Relaxed structures from a DFT study of the fcc Cu(111) / Sc-terminated CrB-type ScSi(010) junction

They can include metastable forms and reference structures, such as a clean host or a free molecule. Learned potentials proposed many of the starting structures, and made any amorphous part.

One of the parted halves (80 Cu atoms), relaxed in r2SCAN with the first 32 atoms held:
80
Lattice="8.7711 0 0 -4.2898 10.051 0 0 0 35" pbc="T T F"
Cu 3.715 1.196 6.5
Cu 8.1 1.196 6.5
Cu 1.534 2.453 6.5
Cu 5.92 2.453 6.5
Cu -0.647 3.709 6.5
Cu 3.739 3.709 6.5
Cu 1.558 4.965 6.5
Cu 5.944 4.965 6.5
Cu -0.623 6.222 6.5
Cu 3.763 6.222 6.5
Cu -2.804 7.478 6.5
Cu 1.582 7.478 6.5
Cu -0.599 8.735 6.5
Cu 3.787 8.735 6.5
Cu -2.78 9.991 6.5
Cu 1.606 9.991 6.5
Cu 0.782 1.208 8.568
Cu 5.167 1.208 8.568
Cu 2.986 2.465 8.568
Cu 7.372 2.465 8.568
Cu 0.805 3.721 8.568
Cu 5.191 3.721 8.568
Cu -1.375 4.978 8.568
Cu 3.01 4.978 8.568
Cu 0.829 6.234 8.568
Cu 5.215 6.234 8.568
Cu -1.351 7.49 8.568
Cu 3.034 7.49 8.568
Cu -3.532 8.747 8.568
Cu 0.853 8.747 8.568
Cu -1.327 10.003 8.568
Cu 3.058 10.003 8.568
Cu 2.235 1.221 10.628
Cu 6.621 1.222 10.627
Cu 0.055 2.478 10.627
Cu 4.44 2.478 10.627
Cu 2.259 3.734 10.627
Cu 6.645 3.734 10.627
Cu 0.079 4.991 10.627
Cu 4.464 4.99 10.627
Cu -2.102 6.247 10.627
Cu 2.283 6.247 10.627
Cu 0.102 7.503 10.627
Cu 4.488 7.503 10.627
Cu -2.078 8.76 10.627
Cu 2.307 8.76 10.627
Cu -4.259 10.016 10.627
Cu 0.127 10.016 10.628
Cu 3.69 1.234 12.687
Cu 8.076 1.233 12.687
Cu 1.509 2.491 12.687
Cu 5.895 2.49 12.687
Cu -0.671 3.747 12.687
Cu 3.714 3.747 12.687
Cu 1.533 5.003 12.687
Cu 5.919 5.004 12.688
Cu -0.648 6.259 12.687
Cu 3.738 6.26 12.688
Cu -2.829 7.516 12.688
Cu 1.557 7.516 12.687
Cu -0.624 8.772 12.688
Cu 3.762 8.772 12.687
Cu -2.805 10.028 12.688
Cu 1.581 10.029 12.688
Cu 0.757 1.246 14.733
Cu 5.142 1.246 14.731
Cu 2.962 2.502 14.732
Cu 7.348 2.503 14.73
Cu 0.782 3.758 14.732
Cu 5.167 3.758 14.731
Cu -1.398 5.015 14.731
Cu 2.986 5.015 14.732
Cu 0.806 6.272 14.731
Cu 5.192 6.271 14.733
Cu -1.375 7.529 14.733
Cu 3.01 7.528 14.732
Cu -3.557 8.783 14.733
Cu 0.829 8.784 14.732
Cu -1.352 10.041 14.732
Cu 3.034 10.041 14.733

One of the parted halves (30 Sc and 30 Si atoms), relaxed in r2SCAN with the first 24 atoms held:
60
Lattice="8.7711 0 0 -4.2898 10.051 0 0 0 35" pbc="T T F"
Si 8.482 0.009 24.004
Si 4.844 1.684 24.004
Si 1.205 3.36 24.004
Si 6.337 5.035 24.004
Si 2.699 6.71 24.004
Si -0.94 8.385 24.004
Sc 2.277 0.847 24.577
Sc 7.41 2.522 24.577
Sc 3.771 4.197 24.577
Sc 0.133 5.872 24.577
Sc 5.265 7.547 24.577
Sc 1.626 9.223 24.577
Sc 8.482 0.009 26.775
Sc 4.844 1.684 26.775
Sc 1.205 3.36 26.775
Sc 6.337 5.035 26.775
Sc 2.699 6.71 26.775
Sc -0.94 8.385 26.775
Si 2.277 0.847 27.349
Si 7.41 2.522 27.349
Si 3.771 4.197 27.349
Si 0.133 5.872 27.349
Si 5.265 7.547 27.349
Si 1.626 9.223 27.349
Sc 8.483 0.009 17.017
Sc 4.844 1.685 17.016
Sc 1.204 3.358 17.018
Sc 6.336 5.033 17.016
Sc 2.697 6.709 17.016
Sc -0.94 8.384 17.015
Si 2.278 0.846 17.412
Si 7.41 2.522 17.413
Si 3.77 4.196 17.412
Si 0.131 5.871 17.413
Si 5.264 7.547 17.413
Si 1.626 9.222 17.411
Si 6.663 0.847 19.059
Si 3.024 2.522 19.06
Si -0.616 4.197 19.06
Si 4.517 5.871 19.058
Si 0.879 7.547 19.06
Si -2.759 9.222 19.06
Sc 4.096 0.008 19.635
Sc 0.457 1.684 19.637
Sc 5.589 3.358 19.637
Sc 1.951 5.034 19.636
Sc -1.687 6.71 19.635
Sc 3.445 8.385 19.636
Sc 6.663 0.847 21.832
Sc 3.024 2.522 21.832
Sc -0.615 4.197 21.833
Sc 4.518 5.873 21.833
Sc 0.879 7.548 21.832
Sc -2.76 9.222 21.832
Si 4.096 0.01 22.417
Si 0.457 1.684 22.418
Si 5.59 3.36 22.417
Si 1.951 5.035 22.417
Si -1.687 6.71 22.417
Si 3.445 8.385 22.416
